Relaxed structures from a DFT study of interstitial H in amorphous In-Ga-Zn oxide (In:Ga:Zn = 3:1:1)

They can include metastable forms and reference structures, such as a clean host or a free molecule. Learned potentials proposed many of the starting structures, and made any amorphous part.

A periodic cell (Ga14HIn42O98Zn14, net moment 1 μB), relaxed in r2SCAN:
169
Lattice="13.0071 0 0 0 13.0071 0 0 0 13.0071" pbc="T T T"
O 11.768 0.694 0.033
O 3.137 5.792 0.019
O 2.286 8.506 0.005
O 6.375 10.498 0.165
O 8.137 8.325 0.257
O 3.689 11.312 0.265
O 10.315 5.706 0.468
Ga 4.989 5.978 0.514
Ga 11.618 7.041 0.617
Zn 8.372 10.302 0.591
Zn 11.502 10.289 0.589
O 6.908 5.472 0.72
Ga 1.793 6.855 0.683
O 8.889 0.608 0.771
Ga 8.038 2.187 0.84
In 3.23 3.423 0.896
In 12.572 2.357 0.974
O 1.16 3.74 0.961
In 1.896 10.333 0.951
O 5.383 7.679 1.222
O 1.543 12.583 1.243
Ga 3.237 0.337 1.317
O 6.272 2.223 1.467
O 12.018 8.659 1.512
Ga 5.167 10.996 1.451
O 4.475 4.766 1.981
In 7.431 7.269 1.96
Zn 10.089 0.043 2.125
O 11.566 11.713 2.071
O 8.61 3.345 2.231
H 6.936 11.389 2.18
O 11.736 3.643 2.345
In 6.546 4.181 2.344
O 8.915 11.177 2.296
O 4.723 12.665 2.264
In 10.072 4.963 2.419
O 3.386 1.937 2.547
O 1.784 6.653 2.489
O 11.896 6.362 2.645
O 1.169 10.105 2.84
O 4.394 10.076 2.836
In 0.423 4.952 2.861
O 0.271 1.518 3.046
O 9.096 6.694 3.025
In 0.42 12.165 3.13
In 5.497 1.403 3.266
Ga 12.235 8.08 3.256
O 6.361 6.022 3.442
In 3.513 5.852 3.482
O 7.465 8.947 3.493
Zn 10.555 10.91 3.552
O 10.303 1.099 3.753
Ga 2 1.713 3.796
O 2.113 4.182 3.795
O 2.236 12.852 3.912
In 7.558 11.295 3.985
O 7.263 0.459 4.093
In 5.485 8.736 4.14
Zn 2.122 8.986 4.143
O 10.938 9.128 4.144
In 8.603 2.349 4.238
In 11.799 2.617 4.223
O 6.523 3.16 4.247
In 3.922 11.687 4.327
O 3.66 7.771 4.424
O 9.946 4.042 4.458
In 9.154 8.073 4.565
O 0.329 8.124 4.793
O 12.18 11.7 4.796
O 12.583 4.547 4.981
O 4.747 0.591 5.147
O 5.798 10.68 5.108
O 9.296 11.488 5.102
In 6.305 5.163 5.31
O 4.209 5.219 5.356
O 2.737 10.37 5.372
Zn 10.778 12.987 5.454
O 1.906 2.094 5.591
Ga 10.903 5.115 5.649
In 12.408 9.886 5.731
O 10.456 6.89 5.762
In 2.087 4.284 5.907
O 6.103 7.409 5.864
O 11.811 1.684 6.085
In 6.801 0.77 6.19
O 8.676 1.691 6.244
O 8.585 8.976 6.44
O 1.963 6.319 6.505
In 3.949 7.032 6.541
In 3.584 1.321 6.763
Ga 0.562 7.385 6.783
O 7.054 4.338 6.988
Zn 5.515 10.688 7.066
Zn 0.385 1.891 7.154
Ga 7.252 7.902 7.206
O 0.719 9.145 7.2
In 9.095 11.105 7.201
O 3.554 3.469 7.283
O 10.464 4.43 7.319
O 11.005 9.962 7.273
In 2.413 10.427 7.408
O 7.047 12.06 7.399
O 10.539 12.712 7.481
In 10.289 1.89 7.629
O 0.806 3.913 7.603
In 10.289 7.923 7.643
O 4.055 11.959 7.649
O 5.552 1.602 7.7
O 3.725 8.794 7.736
O 12.262 6.806 8.007
O 0.919 11.808 7.997
O 8.451 6.814 8.059
O 2.009 1.382 8.222
In 5.407 3.924 8.241
O 5.027 6.145 8.22
O 6.327 9.171 8.221
Zn 12.004 11.571 8.207
In 8.49 4.792 8.528
In 12.109 4.552 8.583
O 12.06 2.334 8.864
In 2.229 3.306 9.022
In 5.616 12.935 9.009
O 9.322 2.963 9.107
In 4.785 7.866 9.346
O 8.816 10.739 9.261
In 1.898 12.822 9.565
O 10.33 8.362 9.702
Ga 7.217 10.031 9.661
O 6.897 3.973 9.783
O 4.146 3.374 9.89
O 11.958 11.087 10.088
O 5.924 11.212 10.139
O 3.005 6.919 10.151
In 12.131 7.414 10.312
O 3.881 0.167 10.367
In 8.218 2.021 10.513
O 11.878 5.37 10.463
O 0.779 8.609 10.533
Zn 10.255 10.309 10.478
O 2.189 10.892 10.497
O 6.436 1.059 10.647
O 7.297 8.538 10.71
O 9.893 0.757 10.758
In 11.795 1.613 10.825
O 1.739 4.215 10.791
Ga 0.424 10.39 10.842
O 8.884 5.62 10.883
O 0.628 0.62 10.977
In 3.652 5.154 11.043
O 4.307 9.075 11.09
Ga 2.512 8.329 11.179
In 4.173 11.221 11.251
In 4.719 1.96 11.39
In 9.114 7.627 11.437
O 5.502 6.414 11.629
In 7.032 4.841 11.682
Zn 10.377 4.673 11.821
Zn 0.289 4.614 11.949
O 11.799 3.298 12.138
O 11.08 7.993 12.095
O 8.235 3.142 12.286
O 4.853 3.861 12.402
In 6.035 8.518 12.395
O 9.938 10.819 12.441
Zn 9.957 12.78 12.38
O 0.231 10.747 12.66
Zn 0.411 12.741 12.664
O 3.38 1.514 12.923
O 0.22 6.334 12.913

A periodic cell (Ga14HIn42O98Zn14, net moment 1 μB), relaxed in HSE06:
169
Lattice="13.0071 0 0 0 13.0071 0 0 0 13.0071" pbc="T T T"
O 3.172 5.799 0.04
O 2.232 8.468 0.013
O 8.115 8.249 0.244
O 6.31 10.435 0.209
O 3.601 11.209 0.213
O 11.768 0.807 0.315
O 10.342 5.674 0.486
Ga 5.01 5.95 0.549
Zn 8.275 10.194 0.518
Ga 11.621 7.027 0.597
Zn 11.449 10.286 0.585
O 6.917 5.422 0.745
Ga 1.794 6.802 0.705
O 8.927 0.517 0.939
Ga 8.05 2.12 0.872
In 3.28 3.4 0.933
In 1.803 10.302 0.907
In 12.7 2.519 0.964
O 1.258 3.822 1.061
O 5.406 7.65 1.24
O 1.532 12.558 1.252
Ga 3.21 0.338 1.375
Ga 5.031 10.928 1.387
O 6.296 2.178 1.502
O 11.983 8.655 1.474
H 8.544 12.173 1.83
Zn 10.657 0.424 1.948
O 4.499 4.754 2.023
In 7.436 7.228 1.961
O 11.558 11.677 2.087
O 8.641 3.31 2.222
O 8.535 11.252 2.201
O 4.758 12.625 2.188
O 11.773 3.683 2.375
In 6.569 4.134 2.364
In 10.081 4.97 2.434
O 1.793 6.65 2.51
O 3.409 1.921 2.586
O 11.901 6.389 2.645
O 1.157 10.078 2.814
O 4.435 10.079 2.873
In 0.42 5.007 2.955
O 9.126 6.732 3.001
O 0.297 1.537 3.088
In 0.455 12.119 3.147
Ga 12.193 8.117 3.228
In 5.503 1.349 3.272
In 3.498 5.83 3.498
O 6.451 5.966 3.461
O 7.465 8.99 3.489
Zn 10.51 11.011 3.546
O 10.379 1.142 3.733
Ga 2.013 1.692 3.831
O 2.098 4.206 3.868
O 2.279 12.833 3.853
O 7.24 0.374 4.082
In 5.493 8.707 4.141
Zn 2.109 8.969 4.138
O 10.895 9.183 4.088
In 7.511 11.249 4.069
In 8.632 2.32 4.206
In 11.838 2.653 4.247
O 6.551 3.104 4.252
In 3.929 11.661 4.348
O 9.918 4.056 4.45
O 3.667 7.756 4.411
In 9.147 8.094 4.551
O 0.283 8.141 4.772
O 12.218 11.716 4.807
O 12.535 4.578 5.009
O 4.744 0.561 5.149
O 5.773 10.636 5.129
O 9.303 11.49 5.067
In 6.31 5.124 5.314
O 4.226 5.214 5.36
O 2.694 10.381 5.357
Zn 10.825 13.004 5.451
O 1.947 2.068 5.624
Ga 10.849 5.135 5.644
In 12.359 9.88 5.702
O 10.424 6.912 5.75
O 6.097 7.395 5.852
In 2.152 4.28 5.952
O 11.822 1.706 6.098
In 6.802 0.769 6.184
O 8.686 1.658 6.192
O 8.552 8.977 6.43
O 1.96 6.334 6.48
In 3.948 7.037 6.518
In 3.595 1.282 6.796
Ga 0.558 7.403 6.756
O 7.033 4.333 7.009
Zn 5.504 10.689 7.087
Zn 0.403 1.905 7.165
Ga 7.23 7.893 7.204
O 0.688 9.166 7.165
O 10.971 9.957 7.246
In 9.084 11.115 7.19
O 3.58 3.448 7.31
O 10.436 4.461 7.325
In 2.373 10.452 7.386
O 7.049 12.049 7.368
O 10.527 12.711 7.466
In 10.277 1.885 7.595
O 0.839 3.922 7.619
In 10.253 7.926 7.621
O 4.038 11.969 7.635
O 5.559 1.576 7.7
O 3.672 8.799 7.708
O 8.433 6.801 8.049
O 12.253 6.822 7.976
O 0.906 11.831 8.019
O 5 6.157 8.208
O 6.292 9.142 8.232
Zn 11.994 11.55 8.195
O 2.007 1.392 8.267
In 5.408 3.941 8.268
In 12.117 4.581 8.52
In 8.483 4.779 8.517
O 12.022 2.375 8.851
O 9.256 2.905 9.048
In 2.26 3.313 9.033
In 5.579 12.931 9.016
O 8.771 10.745 9.247
In 4.694 7.874 9.304
In 1.824 12.854 9.613
O 10.295 8.346 9.676
Ga 7.179 10.025 9.654
O 6.909 3.978 9.806
O 4.17 3.373 9.913
O 11.919 11.034 10.065
O 5.871 11.199 10.124
O 2.989 6.866 10.176
In 12.103 7.437 10.26
O 3.837 0.159 10.375
O 11.897 5.388 10.408
Zn 10.212 10.284 10.446
In 8.159 2.036 10.488
O 0.761 8.602 10.538
O 2.127 10.933 10.499
O 6.405 1.041 10.65
O 7.305 8.575 10.748
In 11.748 1.677 10.791
O 1.785 4.167 10.818
Ga 0.391 10.383 10.837
O 9.871 0.818 10.861
O 8.885 5.589 10.905
O 0.491 0.593 11.021
In 3.678 5.129 11.086
O 4.259 9.04 11.073
Ga 2.475 8.263 11.203
In 4.108 11.191 11.211
In 4.686 1.928 11.409
In 9.09 7.6 11.412
In 7.05 4.805 11.719
O 5.521 6.37 11.669
Zn 0.284 4.694 11.821
Zn 10.413 4.7 11.819
O 11.851 3.318 12.112
O 11.055 7.935 12.057
O 8.196 3.056 12.307
O 4.847 3.816 12.434
In 5.994 8.472 12.382
O 9.861 10.796 12.442
Zn 9.784 12.732 12.375
O 0.158 10.768 12.644
Zn 0.322 12.767 12.739
O 0.225 6.319 12.912
O 3.366 1.495 12.961

A periodic cell (Ga14HIn42O98Zn14, charge -1), relaxed in r2SCAN:
169
Lattice="13.0071 0 0 0 13.0071 0 0 0 13.0071" pbc="T T T"
O 3.137 5.792 0.011
O 2.3 8.519 -0.001
O 6.35 10.503 0.132
O 8.136 8.335 0.258
O 3.704 11.351 0.277
O 10.324 5.703 0.468
Ga 4.994 5.982 0.505
Ga 11.618 7.048 0.617
Zn 8.347 10.339 0.648
Zn 11.511 10.329 0.614
O 6.912 5.471 0.713
Ga 1.801 6.87 0.673
O 8.896 0.603 0.775
Ga 8.04 2.177 0.841
In 3.221 3.439 0.893
In 12.565 2.354 0.978
O 1.149 3.751 0.954
In 1.944 10.339 0.989
O 5.384 7.676 1.222
Ga 3.229 0.35 1.292
O 1.547 12.592 1.257
O 6.268 2.215 1.458
O 11.989 8.666 1.513
Ga 5.193 11.003 1.503
O 4.474 4.773 1.974
In 7.434 7.268 1.96
O 11.649 11.756 2.055
O 8.607 3.344 2.226
Zn 10.059 12.98 2.15
O 11.732 3.648 2.344
In 6.543 4.175 2.334
O 9.034 11.138 2.301
O 4.641 12.687 2.297
In 10.07 4.961 2.417
H 6.546 11.312 2.429
O 3.363 1.965 2.544
O 1.792 6.666 2.478
O 11.909 6.37 2.643
O 1.128 10.074 2.843
O 4.25 10.05 2.802
In 0.423 4.957 2.859
O 0.271 1.542 3.043
O 9.106 6.691 3.019
In 0.422 12.164 3.142
In 5.484 1.399 3.261
Ga 12.268 8.091 3.25
O 6.367 6.01 3.43
In 3.521 5.863 3.479
O 7.459 8.914 3.486
Zn 10.587 10.862 3.503
O 10.299 1.095 3.748
Ga 1.996 1.711 3.798
O 2.113 4.216 3.802
In 7.595 11.314 3.879
O 2.205 12.859 3.967
O 7.273 0.495 4.078
In 5.465 8.78 4.11
Zn 2.142 8.994 4.128
In 8.593 2.34 4.236
In 11.789 2.611 4.222
O 6.51 3.169 4.239
O 10.969 9.109 4.169
In 3.909 11.686 4.314
O 3.667 7.77 4.434
O 9.935 4.036 4.458
In 9.159 8.079 4.553
O 0.349 8.106 4.805
O 12.18 11.695 4.808
O 12.571 4.544 4.979
O 4.748 0.591 5.148
O 5.77 10.68 5.098
O 9.273 11.497 5.107
In 6.31 5.165 5.3
O 4.214 5.218 5.356
O 2.709 10.382 5.374
Zn 10.757 12.965 5.438
O 1.913 2.111 5.592
Ga 10.894 5.11 5.646
In 12.423 9.886 5.736
O 10.436 6.878 5.762
In 2.106 4.29 5.911
O 6.106 7.405 5.854
O 11.812 1.675 6.084
In 6.804 0.745 6.175
O 8.672 1.69 6.251
O 8.595 8.966 6.438
O 1.979 6.317 6.53
In 3.965 7.038 6.541
In 3.587 1.31 6.762
Ga 0.568 7.382 6.768
O 7.057 4.343 6.982
Zn 5.504 10.679 7.046
Zn 0.39 1.889 7.146
Ga 7.255 7.897 7.193
O 0.721 9.137 7.213
In 9.088 11.098 7.185
O 3.561 3.462 7.288
O 10.465 4.427 7.319
O 11.01 9.959 7.272
In 2.412 10.423 7.41
O 7.034 12.053 7.406
O 10.54 12.704 7.484
In 10.292 1.873 7.628
O 0.813 3.909 7.602
In 10.289 7.924 7.637
O 5.561 1.6 7.694
O 3.742 8.803 7.735
O 4.045 11.97 7.652
O 12.264 6.8 7.993
O 0.921 11.798 8.014
O 8.45 6.811 8.06
O 2.011 1.374 8.223
In 5.415 3.917 8.235
O 5.027 6.142 8.226
O 6.336 9.167 8.212
Zn 12.001 11.561 8.215
In 8.496 4.788 8.521
In 12.114 4.549 8.577
O 12.064 2.332 8.868
In 2.232 3.297 9.024
In 5.621 12.932 9.003
O 9.323 2.957 9.1
In 4.804 7.869 9.349
O 8.825 10.733 9.253
In 1.924 12.806 9.569
O 10.332 8.363 9.696
Ga 7.226 10.026 9.653
O 6.902 3.976 9.778
O 4.151 3.376 9.889
O 3.012 6.934 10.15
O 11.968 11.08 10.098
O 5.933 11.209 10.124
In 12.134 7.419 10.302
O 3.898 0.164 10.377
In 8.23 2.014 10.515
O 11.889 5.373 10.455
O 0.781 8.613 10.531
Zn 10.257 10.315 10.492
O 2.217 10.872 10.509
O 6.443 1.061 10.642
O 7.295 8.525 10.695
O 9.903 0.754 10.758
In 11.814 1.605 10.831
O 1.745 4.221 10.787
O 8.891 5.622 10.885
Ga 0.439 10.395 10.858
O 0.65 0.604 10.977
In 3.659 5.165 11.032
O 4.322 9.078 11.086
Ga 2.522 8.357 11.168
In 4.215 11.222 11.282
In 4.729 1.966 11.39
In 9.113 7.636 11.44
O 5.507 6.417 11.623
In 7.038 4.842 11.678
Zn 10.393 4.686 11.813
Zn 0.3 4.618 11.957
O 11.807 3.305 12.133
O 11.082 7.977 12.084
O 8.227 3.134 12.285
O 4.859 3.87 12.397
In 6.047 8.536 12.401
O 9.943 10.819 12.441
Zn 9.966 12.777 12.387
O 0.262 10.739 12.676
Zn 0.417 12.728 12.675
O 3.372 1.538 12.911
O 0.225 6.345 12.912
O 11.782 0.709 12.999

A periodic cell (Ga14HIn42O98Zn14, charge -1), relaxed in HSE06:
169
Lattice="13.0071 0 0 0 13.0071 0 0 0 13.0071" pbc="T T T"
O 3.149 5.811 0.02
O 2.288 8.517 0.007
O 6.362 10.474 0.152
O 8.149 8.315 0.267
O 3.721 11.32 0.264
O 10.355 5.695 0.492
Ga 5.006 5.969 0.509
Ga 11.63 7.047 0.614
Zn 11.524 10.331 0.616
O 6.911 5.446 0.718
Ga 1.807 6.867 0.689
Zn 8.353 10.328 0.653
O 8.914 0.621 0.777
Ga 8.031 2.176 0.848
In 3.229 3.431 0.909
In 12.571 2.382 0.983
O 1.166 3.744 0.985
In 1.953 10.355 0.959
O 5.409 7.661 1.209
O 1.559 12.598 1.245
Ga 3.226 0.369 1.313
O 6.271 2.203 1.488
O 11.974 8.655 1.525
Ga 5.201 11.003 1.5
O 4.47 4.777 1.988
In 7.439 7.254 1.96
O 11.649 11.757 2.058
O 8.605 3.342 2.228
Zn 10.05 12.98 2.165
In 6.54 4.162 2.337
O 9.032 11.142 2.313
O 4.637 12.689 2.295
O 11.73 3.644 2.357
In 10.067 4.957 2.426
H 6.563 11.365 2.424
O 1.784 6.655 2.486
O 3.354 1.964 2.562
O 11.911 6.353 2.659
O 1.169 10.103 2.811
O 4.288 10.062 2.815
In 0.415 4.951 2.879
O 9.114 6.694 3.014
O 0.265 1.546 3.062
In 0.425 12.15 3.128
In 5.489 1.387 3.276
Ga 12.232 8.066 3.259
O 6.412 5.978 3.43
In 3.5 5.862 3.477
O 7.451 8.895 3.486
Zn 10.583 10.847 3.498
O 10.289 1.099 3.762
Ga 1.984 1.69 3.81
O 2.096 4.245 3.833
In 7.592 11.323 3.882
O 2.197 12.845 3.959
O 7.266 0.495 4.105
In 5.47 8.797 4.121
Zn 2.145 9.007 4.113
In 8.585 2.34 4.241
In 11.775 2.606 4.229
O 6.507 3.158 4.235
O 10.939 9.09 4.169
In 3.916 11.691 4.3
O 3.681 7.769 4.41
O 9.918 4.03 4.46
In 9.133 8.067 4.558
O 0.336 8.126 4.786
O 12.18 11.671 4.793
O 12.537 4.528 4.987
O 5.789 10.688 5.094
O 9.262 11.485 5.117
O 4.735 0.586 5.15
O 4.208 5.229 5.343
In 6.289 5.156 5.286
O 2.752 10.378 5.362
Zn 10.763 12.951 5.433
O 1.933 2.12 5.595
Ga 10.871 5.106 5.647
In 12.385 9.866 5.72
O 10.404 6.87 5.765
O 6.099 7.407 5.849
In 2.12 4.3 5.924
O 11.811 1.676 6.092
In 6.812 0.75 6.192
O 8.673 1.687 6.245
O 8.577 8.948 6.447
O 1.974 6.329 6.509
In 3.961 7.046 6.512
In 3.601 1.344 6.759
Ga 0.575 7.4 6.766
O 7.021 4.346 6.966
Zn 5.526 10.707 7.038
Zn 0.396 1.914 7.144
Ga 7.234 7.885 7.205
O 0.719 9.16 7.173
In 9.091 11.086 7.184
O 3.57 3.483 7.296
O 10.457 4.46 7.338
O 10.997 9.937 7.262
In 2.416 10.433 7.38
O 7.043 12.065 7.414
O 10.547 12.684 7.479
In 10.292 1.835 7.629
O 0.827 3.918 7.616
In 10.263 7.909 7.635
O 5.549 1.585 7.685
O 3.688 8.779 7.723
O 4.054 11.942 7.671
O 12.267 6.819 7.975
O 0.941 11.797 8.014
O 8.433 6.792 8.056
O 2.029 1.387 8.224
O 5.015 6.169 8.202
O 6.31 9.154 8.226
Zn 12.018 11.532 8.209
In 5.408 3.964 8.251
In 8.481 4.762 8.467
In 12.119 4.563 8.559
O 12.034 2.362 8.872
O 9.236 2.904 9.028
In 2.251 3.303 9.025
In 5.604 12.934 9.006
O 8.81 10.718 9.238
In 4.743 7.879 9.319
In 1.929 12.813 9.558
O 10.329 8.349 9.688
Ga 7.208 10.026 9.655
O 6.903 4.047 9.767
O 4.164 3.387 9.892
O 11.976 11.033 10.081
O 5.93 11.221 10.138
O 3.016 6.908 10.173
In 12.132 7.438 10.28
O 3.893 0.164 10.38
O 11.928 5.395 10.429
In 8.231 2.006 10.517
O 0.793 8.604 10.537
Zn 10.246 10.321 10.482
O 2.21 10.898 10.517
O 6.429 1.092 10.612
O 7.323 8.554 10.724
O 9.924 0.791 10.774
In 11.83 1.631 10.834
O 1.771 4.202 10.789
O 0.631 0.592 10.946
O 8.917 5.634 10.928
Ga 0.45 10.386 10.856
In 3.668 5.152 11.061
O 4.316 9.065 11.073
Ga 2.524 8.325 11.19
In 4.2 11.212 11.267
In 4.722 1.968 11.391
In 9.121 7.643 11.448
O 5.519 6.395 11.637
In 7.07 4.863 11.675
Zn 10.446 4.732 11.813
Zn 0.324 4.636 11.94
O 11.835 3.323 12.125
O 11.092 7.955 12.071
O 8.164 3.107 12.277
O 4.82 3.853 12.416
In 6.058 8.526 12.4
O 9.949 10.83 12.439
Zn 9.984 12.794 12.394
O 0.268 10.745 12.667
Zn 0.426 12.739 12.664
O 3.39 1.537 12.925
O 0.237 6.34 12.929
O 11.813 0.745 13.005

A periodic cell (Ga14HIn42O98Zn14, charge +1), relaxed in r2SCAN:
169
Lattice="13.0071 0 0 0 13.0071 0 0 0 13.0071" pbc="T T T"
O 2.288 8.576 0.017
O 6.144 10.469 0.18
O 11.566 0.793 0.284
O 8.096 8.293 0.296
O 10.362 5.685 0.459
Ga 4.989 5.91 0.466
Zn 11.396 10.211 0.517
Ga 1.872 6.882 0.638
Ga 11.665 7.025 0.604
Zn 8.223 10.234 0.609
O 3.655 11.594 0.593
O 6.925 5.438 0.754
In 1.679 10.409 0.789
O 8.851 0.474 0.938
Ga 8.025 2.163 0.891
In 12.695 2.432 0.918
In 3.29 3.407 0.885
O 1.241 3.781 0.942
O 1.246 12.601 1.097
O 5.344 7.615 1.183
Ga 2.963 0.287 1.377
O 6.285 2.178 1.502
O 12.038 8.661 1.466
H 8.507 12.662 1.488
Ga 5.066 10.844 1.614
Zn 10.675 0.358 2.01
O 4.482 4.749 1.972
In 7.356 7.255 1.998
O 11.546 11.625 2.097
O 8.64 3.322 2.236
O 8.559 11.311 2.18
O 11.812 3.66 2.327
In 6.534 4.179 2.375
In 10.108 4.966 2.412
O 3.581 1.938 2.529
O 1.89 6.573 2.455
O 11.915 6.387 2.634
O 1.166 10.12 2.766
O 5.573 12.227 2.758
In 0.48 4.985 2.866
O 4.282 9.89 2.951
O 0.385 1.516 3.052
O 8.983 6.595 3.092
In 0.477 12.149 3.128
Ga 12.216 8.135 3.217
In 5.556 1.34 3.302
Zn 10.223 10.924 3.32
O 2.563 12.828 3.302
In 3.638 5.913 3.481
O 6.144 6.107 3.489
O 7.433 8.943 3.471
O 10.405 1.159 3.729
Ga 2.12 1.882 3.739
O 2.112 3.981 3.79
In 7.372 11.461 3.913
O 10.882 9.221 4.039
Zn 2.212 9.117 4.074
O 7.371 0.617 4.2
In 11.904 2.656 4.219
In 8.669 2.392 4.261
O 6.563 3.247 4.263
In 5.512 8.656 4.257
O 10.02 4.062 4.439
In 4.019 11.666 4.367
In 9.15 8.096 4.536
O 3.617 7.791 4.551
O 0.313 8.173 4.732
O 12.416 11.854 4.904
O 12.64 4.603 4.968
O 9.237 11.522 4.994
O 4.801 0.572 5.203
O 5.794 10.601 5.197
In 6.273 5.153 5.347
O 4.154 5.186 5.378
O 2.545 10.623 5.364
Zn 10.851 12.966 5.379
O 1.985 1.889 5.581
Ga 10.943 5.16 5.628
In 12.373 9.943 5.618
O 10.495 6.939 5.72
In 2.142 4.239 5.9
O 6.079 7.34 5.984
O 11.86 1.704 6.06
In 6.854 0.835 6.271
O 8.683 1.833 6.298
O 8.582 8.968 6.429
O 1.908 6.289 6.499
In 3.882 6.985 6.611
Ga 0.538 7.428 6.668
In 3.611 1.206 6.836
Zn 0.428 1.857 7.129
O 7.015 4.384 7.06
O 0.694 9.19 7.103
Zn 5.498 10.672 7.129
In 9.071 11.116 7.104
Ga 7.286 7.901 7.247
O 11.007 9.999 7.21
O 3.567 3.366 7.297
O 10.506 4.445 7.294
In 2.38 10.425 7.424
O 7.037 12.07 7.409
O 10.539 12.739 7.403
In 10.338 1.963 7.571
O 0.851 3.844 7.551
In 10.32 7.945 7.624
O 3.757 8.853 7.68
O 4.025 11.978 7.711
O 5.577 1.584 7.794
O 12.278 6.827 7.942
O 8.496 6.806 8.071
O 1.98 1.249 8.297
In 5.397 3.88 8.3
O 6.326 9.14 8.277
Zn 11.876 11.564 8.262
O 4.811 6.072 8.371
In 12.192 4.623 8.518
In 8.526 4.784 8.546
O 0.949 11.416 8.712
O 12.099 2.371 8.809
In 2.24 3.234 9.013
In 5.643 12.909 9.078
O 9.412 2.978 9.153
O 8.822 10.723 9.172
In 4.731 7.931 9.353
O 10.353 8.362 9.69
Ga 7.251 10.028 9.675
O 6.936 3.908 9.81
In 1.994 12.843 9.843
O 4.126 3.352 9.95
O 2.962 7.15 10.242
O 6.013 11.237 10.221
O 11.763 11.255 10.15
In 12.169 7.459 10.309
O 11.89 5.409 10.418
O 0.732 8.744 10.398
O 3.944 0.105 10.527
In 8.186 2.054 10.479
Zn 10.184 10.259 10.463
O 1.722 4.361 10.633
Ga 0.38 10.535 10.592
O 6.442 1.044 10.727
In 11.728 1.698 10.722
O 9.865 0.803 10.848
O 7.383 8.566 10.755
In 3.636 5.281 10.929
O 8.887 5.586 10.907
O 2.3 10.761 11.045
O 0.514 0.66 11.055
O 4.428 9.148 11.13
Ga 2.487 8.679 11.164
In 4.731 1.963 11.476
In 9.131 7.596 11.455
O 5.539 6.363 11.588
In 4.407 11.249 11.569
In 7.051 4.783 11.719
Zn 10.437 4.693 11.79
Zn 0.329 4.687 11.869
O 11.881 3.309 12.087
O 11.076 7.984 12.099
O 8.256 3.056 12.328
Zn 9.873 12.689 12.333
O 4.907 3.863 12.422
In 6.034 8.439 12.376
O 9.789 10.776 12.442
O 0.01 10.723 12.501
Zn 0.023 12.674 12.623
O 0.272 6.36 12.895
O 3.317 1.481 12.974
O 3.157 5.769 12.957
